Relaxed structures from a DFT study of C on Si's site next to interstitial F in Si (Fd-3m)

They can include metastable forms, forms that only their symmetry keeps from distorting, and reference structures, such as a clean host or a free molecule. Many lattices were held, and may come from another functional. Learned potentials proposed many of the starting structures, and made any amorphous part.

A supercell with the defect (1 C, 1 F and 215 Si atoms, charge -1), relaxed in r2SCAN:
217
Lattice="16.3327 0 0 0 0 16.3327 0 -16.3327 0" pbc="T T T"
Si 0.682 -15.656 0.68
Si 6.105 -15.655 0.668
Si 11.571 -15.653 0.679
Si 3.394 -12.935 0.675
Si 8.846 -12.932 0.682
Si 14.292 -12.93 0.682
Si 0.675 -10.223 0.668
Si 6.123 -10.209 0.68
Si 11.571 -10.206 0.682
Si 3.399 -7.487 0.682
Si 8.847 -7.484 0.679
Si 14.297 -7.474 0.668
Si 0.679 -4.761 0.676
Si 6.124 -4.762 0.681
Si 11.575 -4.762 0.676
Si 3.402 -2.041 0.677
Si 8.85 -2.038 0.675
Si 14.295 -2.04 0.677
Si 4.758 -14.294 2.041
Si 10.21 -14.293 2.043
Si 15.653 -14.293 2.042
Si 2.036 -11.572 2.041
Si 7.485 -11.57 2.042
Si 12.933 -11.567 2.043
Si 4.762 -8.847 2.042
Si 10.208 -8.847 2.041
Si 15.651 -8.849 2.043
Si 2.037 -6.123 2.043
Si 7.485 -6.124 2.041
Si 12.933 -6.126 2.037
Si 4.76 -3.4 2.043
Si 10.21 -3.401 2.038
Si 15.654 -3.4 2.041
Si 2.046 -0.68 2.041
Si 7.475 -0.681 2.04
Si 12.934 -0.68 2.041
Si 3.4 -15.653 3.409
Si 8.848 -15.656 3.405
Si 14.294 -15.655 3.407
Si 0.678 -12.935 3.41
Si 6.123 -12.932 3.402
Si 11.575 -12.931 3.406
Si 3.398 -10.208 3.403
Si 8.847 -10.209 3.404
Si 14.296 -10.225 3.42
Si 0.675 -7.473 3.417
Si 6.123 -7.486 3.403
Si 11.571 -7.488 3.4
Si 3.395 -4.76 3.409
Si 8.846 -4.762 3.401
Si 14.292 -4.767 3.4
Si 0.683 -2.038 3.403
Si 6.107 -2.039 3.416
Si 11.57 -2.042 3.403
Si 2.038 -14.296 4.77
Si 7.486 -14.293 4.765
Si 12.939 -14.289 4.77
Si 4.761 -11.569 4.764
Si 10.21 -11.571 4.765
Si 15.645 -11.605 4.8
Si 2.036 -8.847 4.767
Si 7.485 -8.847 4.764
Si 12.933 -8.849 4.761
Si 4.76 -6.124 4.765
Si 10.208 -6.127 4.76
Si 15.653 -6.095 4.794
Si 2.035 -3.396 4.778
Si 7.481 -3.4 4.762
Si 12.931 -3.412 4.755
Si 4.737 -0.682 4.792
Si 10.219 -0.679 4.775
Si 15.663 -0.678 4.769
Si 6.123 -15.654 6.129
Si 11.6 -15.655 6.136
Si 0.675 -15.641 6.147
Si 3.401 -12.931 6.125
Si 8.853 -12.937 6.131
Si 0.678 -10.216 6.129
Si 6.123 -10.208 6.127
Si 11.575 -10.211 6.126
Si 3.394 -7.481 6.13
Si 8.846 -7.487 6.126
Si 14.292 -7.488 6.124
Si 6.119 -4.761 6.128
Si 11.566 -4.768 6.121
Si 14.291 -2.051 6.105
Si 8.844 -2.044 6.123
Si 14.309 -12.998 6.192
Si 0.667 -4.708 6.18
Si 3.359 -2.036 6.171
Si 4.763 -14.291 7.486
Si 10.225 -14.298 7.491
Si 2.038 -11.575 7.491
Si 7.486 -11.571 7.487
Si 12.939 -11.576 7.483
Si 4.758 -8.846 7.488
Si 10.21 -8.849 7.487
Si 15.653 -8.847 7.488
Si 2.034 -6.11 7.492
Si 7.48 -6.127 7.488
Si 12.931 -6.129 7.479
Si 4.756 -3.398 7.491
Si 10.199 -3.411 7.478
Si 7.49 -0.679 7.488
Si 12.985 -0.684 7.477
Si 15.633 -14.406 7.6
Si 15.639 -3.318 7.569
Si 1.977 -0.676 7.551
Si 3.397 -15.65 8.845
Si 0.675 -12.952 8.836
Si 6.123 -12.934 8.848
Si 11.599 -12.942 8.849
Si 3.4 -10.214 8.847
Si 14.294 -10.212 8.849
Si 6.105 -7.473 8.85
Si 11.571 -7.485 8.847
Si 8.844 -4.767 8.844
Si 14.292 -4.777 8.841
Si 11.581 -2.068 8.813
Si 6.124 -2.04 8.849
Si 8.859 -15.66 8.855
Si 8.848 -10.211 8.85
Si 0.682 -7.485 8.85
Si 3.36 -4.719 8.854
Si 14.401 -15.912 9.107
Si 0.513 -1.841 9.053
Si 1.977 -14.357 10.203
Si 7.49 -14.294 10.206
Si 12.985 -14.282 10.211
Si 4.737 -11.598 10.209
Si 10.219 -11.58 10.206
Si 15.663 -11.574 10.205
Si 2.046 -8.847 10.208
Si 7.475 -8.845 10.208
Si 12.934 -8.847 10.207
Si 4.738 -6.096 10.207
Si 10.224 -6.108 10.208
Si 15.661 -6.119 10.209
Si 7.491 -3.399 10.208
Si 12.993 -3.389 10.203
Si 1.979 -3.339 10.214
Si 4.758 -0.68 10.208
Si 10.24 -0.678 10.205
F 13.283 -0.656 10.182
C 15.746 -0.688 10.215
Si 14.443 -1.817 11.344
Si 0.513 -15.859 11.368
Si 6.124 -15.655 11.567
Si 11.581 -15.618 11.595
Si 3.359 -12.977 11.563
Si 8.844 -12.928 11.571
Si 14.291 -12.911 11.578
Si 0.682 -10.209 11.565
Si 6.107 -10.221 11.566
Si 11.57 -10.208 11.569
Si 3.402 -7.482 11.569
Si 8.85 -7.48 11.565
Si 14.295 -7.482 11.567
Si 0.683 -4.752 11.579
Si 6.124 -4.76 11.567
Si 11.606 -4.743 11.563
Si 3.399 -2.045 11.573
Si 8.862 -2.032 11.559
Si 15.639 -14.374 12.845
Si 15.653 -3.31 12.836
Si 4.755 -14.297 12.924
Si 10.199 -14.284 12.938
Si 2.034 -11.583 12.923
Si 7.481 -11.568 12.927
Si 12.931 -11.561 12.939
Si 4.76 -8.849 12.928
Si 10.21 -8.843 12.928
Si 15.654 -8.847 12.927
Si 2.043 -6.123 12.927
Si 7.488 -6.122 12.928
Si 12.94 -6.114 12.93
Si 4.765 -3.403 12.93
Si 10.227 -3.394 12.921
Si 1.979 -0.687 12.866
Si 7.491 -0.681 12.926
Si 12.993 -0.676 12.916
Si 3.36 -15.66 14.246
Si 0.667 -12.986 14.235
Si 14.31 -4.707 14.234
Si 8.844 -15.65 14.294
Si 14.292 -15.647 14.303
Si 6.119 -12.933 14.289
Si 11.566 -12.927 14.295
Si 3.395 -10.214 14.287
Si 8.846 -10.207 14.29
Si 14.292 -10.206 14.294
Si 0.679 -7.481 14.288
Si 6.124 -7.487 14.289
Si 11.575 -7.481 14.289
Si 3.403 -4.765 14.292
Si 8.856 -4.755 14.282
Si 0.683 -2.053 14.279
Si 6.125 -2.04 14.287
Si 11.606 -2.036 14.27
Si 2.034 -14.297 15.637
Si 15.653 -11.599 15.622
Si 10.21 -6.122 15.649
Si 15.648 -6.094 15.621
Si 7.488 -3.4 15.649
Si 12.94 -3.403 15.642
Si 4.738 -0.68 15.623
Si 10.224 -0.681 15.635
Si 15.662 -0.683 15.646
Si 7.48 -14.294 15.654
Si 12.931 -14.285 15.656
Si 4.76 -11.57 15.652
Si 10.208 -11.566 15.654
Si 2.037 -8.848 15.65
Si 7.486 -8.846 15.651
Si 12.933 -8.843 15.654
Si 4.763 -6.125 15.652
Si 2.043 -3.4 15.65
